Relaxed surfaces of InTlF4 (P21/m)

Miller indices refer to the conventional cell with roughly a = 6.3 Å, b = 8.0 Å, c = 7.8 Å, beta = 91.0°. A slab's termination, or an adsorbate's site, needn't be the most stable one. Unless it was free, the lattice is the bulk crystal's, which may come from another functional.

A (100) slab (32 F, 8 In and 8 Tl atoms), relaxed in r2SCAN+rVV10:
48
Lattice="7.8569 0 0 0 7.9185 0 0 0 27.0462" pbc="T T F"
Tl 1.542 5.939 7.444
Tl 2.29 1.98 7.49
F 0.523 0.429 8.448
F 0.523 3.53 8.448
F 3.221 4.395 8.496
F 3.221 7.483 8.496
F 4.023 1.98 9.641
F 5.889 4.401 9.752
F 5.889 7.477 9.752
F 0.623 5.939 9.926
In 3.938 3.971 10.349
In 3.938 7.907 10.349
In 7.837 0.005 10.357
In 7.837 3.954 10.357
F 7.261 1.98 10.795
F 1.959 0.417 10.99
F 1.959 3.542 10.99
F 3.665 5.939 11.051
F 4.559 0.462 12.212
F 4.559 3.497 12.212
F 7.405 4.404 12.276
F 7.405 7.474 12.276
Tl 6.444 1.98 13.535
Tl 1.586 5.939 13.511
Tl 5.455 5.939 13.486
Tl 2.575 1.98 13.56
F 0.625 0.444 14.77
F 0.625 3.515 14.77
F 3.471 4.421 14.834
F 3.471 7.457 14.834
F 4.365 1.98 15.996
F 6.071 4.376 16.056
F 6.071 7.502 16.056
F 0.769 5.939 16.251
In 4.092 0.012 16.697
In 4.092 3.947 16.697
In 0.193 3.964 16.689
In 0.193 7.913 16.689
F 7.406 1.98 17.12
F 2.14 0.442 17.294
F 2.14 3.517 17.294
F 4.007 5.939 17.406
F 4.809 0.436 18.551
F 4.809 3.523 18.551
F 7.507 4.388 18.598
F 7.507 7.489 18.598
Tl 6.488 1.98 19.603
Tl 5.74 5.939 19.556
